Relaxed structures from a DFT study of these cases:
- solid Sn(C9H18NO)(hmds) (C9H18NO has SMILES CC(C)(C)N=C([O-])C(C)(C)C); molecular crystal, 4 formula units per primitive cell
- gaseous Sn(C9H18NO)(hmds) (C9H18NO has SMILES CC(C)(C)N=C([O-])C(C)(C)C); 4 formula units per primitive cell

They can include metastable forms, forms that only their symmetry keeps from distorting, and reference structures, such as a clean host or a free molecule. Many lattices were held, and may come from another functional.

The crystal (SnSi2C15H36N2O), relaxed in rev-vdW-DF2 with the lattice free:
{"group": "P2_1/c", "cell": {"a": 8.917, "b": 14.699, "c": 17.753, "beta": 114.2}, "sites": [["C", "4e", 0.0301, 0.5714, 0.7148], ["C", "4e", 0.0506, 0.6411, 0.783], ["C", "4e", 0.1065, 0.614, 0.6593], ["C", "4e", 0.1235, 0.0175, 0.25], ["C", "4e", 0.1336, 0.1297, 0.4748], ["C", "4e", 0.1615, 0.2161, 0.0913], ["C", "4e", 0.1948, 0.5054, 0.1801], ["C", "4e", 0.2538, 0.6388, 0.2778], ["C", "4e", 0.2722, 0.0155, 0.8369], ["C", "4e", 0.2961, 0.5388, 0.2683], ["C", "4e", 0.318, 0.6873, 0.5241], ["C", "4e", 0.379, 0.2494, 0.8259], ["C", "4e", 0.4512, 0.6241, 0.0305], ["C", "4e", 0.453, 0.1571, 0.6313], ["C", "4e", 0.4783, 0.5335, 0.2826], ["H", "4e", 0.0097, 0.6152, 0.8293], ["H", "4e", 0.0196, 0.2032, 0.7445], ["H", "4e", 0.0326, 0.1633, 0.4232], ["H", "4e", 0.0417, 0.6776, 0.6312], ["H", "4e", 0.055, 0.179, 0.0462], ["H", "4e", 0.0622, 0.5145, 0.16], ["H", "4e", 0.078, 0.0896, 0.5095], ["H", "4e", 0.0829, 0.0515, 0.2935], ["H", "4e", 0.0997, 0.5669, 0.6096], ["H", "4e", 0.1078, 0.0653, 0.1994], ["H", "4e", 0.1125, 0.2347, 0.6225], ["H", "4e", 0.1237, 0.6473, 0.2665], ["H", "4e", 0.1813, 0.6597, 0.8151], ["H", "4e", 0.1934, 0.0814, 0.4483], ["H", "4e", 0.22, 0.0666, 0.6731], ["H", "4e", 0.2306, 0.545, 0.1374], ["H", "4e", 0.236, 0.7199, 0.5489], ["H", "4e", 0.237, 0.6304, 0.6957], ["H", "4e", 0.2382, 0.1676, 0.1386], ["H", "4e", 0.2521, 0.6858, 0.4562], ["H", "4e", 0.2558, 0.0029, 0.2832], ["H", "4e", 0.2704, 0.2056, 0.3025], ["H", "4e", 0.2786, 0.6815, 0.233], ["H", "4e", 0.3305, 0.6636, 0.3404], ["H", "4e", 0.3371, 0.1804, 0.8028], ["H", "4e", 0.3393, 0.6166, 0.5466], ["H", "4e", 0.3701, 0.6149, 0.9647], ["H", "4e", 0.38, 0.6039, 0.0662], ["H", "4e", 0.4282, 0.1565, 0.6872], ["H", "4e", 0.4301, 0.6934, 0.853], ["H", "4e", 0.4411, 0.0651, 0.1586], ["H", "4e", 0.4456, 0.076, 0.4535], ["H", "4e", 0.4636, 0.2274, 0.2986], ["H", "4e", 0.4699, 0.0862, 0.6162], ["H", "4e", 0.4815, 0.5375, 0.7164], ["H", "4e", 0.495, 0.5693, 0.232], ["N", "4e", 0.1446, 0.0568, 0.8405], ["N", "4e", 0.3574, 0.2123, 0.9881], ["O", "4e", 0.4045, 0.0179, 0.9075], ["Si", "4e", 0.2819, 0.2172, 0.5434], ["Si", "4e", 0.4839, 0.247, 0.4422], ["Sn", "4e", 0.2779, 0.0736, 0.9827]]}

A free molecule (15 C, 36 H, 2 N, 1 O, 2 Si and 1 Sn atoms), relaxed in rev-vdW-DF2:
57
pbc="F F F"
H -1.591 -1.756 4.44
H -1.324 -0.028 4.066
H -0.147 -1.244 3.524
H -4.135 -1.039 1.778
H -3.575 0.169 2.964
H -3.878 -1.513 3.476
H -2.224 -3.343 2.857
H -0.847 -3.004 1.787
H -2.509 -3.024 1.142
H -2.649 0.686 -2.245
H -0.982 0.096 -2.54
H -2.374 -0.782 -3.22
H -0.143 -1.958 -1.475
H -1.511 -2.849 -2.199
H -1.173 -2.99 -0.458
H -3.709 -2.178 -0.043
H -3.925 -1.99 -1.792
H -4.182 -0.596 -0.711
H 2.811 1.038 3.16
H 1.104 1.443 2.851
H 2.396 2.593 2.403
H 4.37 0.465 -0.689
H 4.677 0.245 1.044
H 4.501 1.883 0.383
H 0.851 -1.3 1.112
H 2.539 -1.594 1.601
H 2.093 -1.595 -0.124
H -0.48 2.336 -3.106
H 0.825 3.184 -3.948
H 0.141 3.879 -2.466
H 3.054 4.077 -1.282
H 3.388 3.683 -2.986
H 4.205 2.783 -1.691
H 3.1 -0.051 -2.577
H 1.431 -0.147 -3.177
H 2.634 0.836 -4.046
O -0.924 0.804 1.842
C -1.497 -0.257 1.32
N -1.566 -0.219 0.002
N 1.265 1.552 -0.422
Sn -0.784 1.953 -0.034
C -1.219 -1.049 3.681
C -3.494 -0.885 2.656
C -1.893 -2.735 2
C -2.021 -0.214 -2.346
C -1.176 -2.297 -1.306
C -3.56 -1.488 -0.882
C -2.02 -1.253 2.378
C -2.09 -1.08 -1.074
C 2.123 1.525 2.449
C 4.121 0.853 0.31
C 1.899 -1.106 0.846
C 0.434 2.932 -2.947
C 3.253 3.248 -1.981
C 2.29 0.531 -3.044
Si 2.285 0.739 0.745
Si 1.81 2.034 -2.005
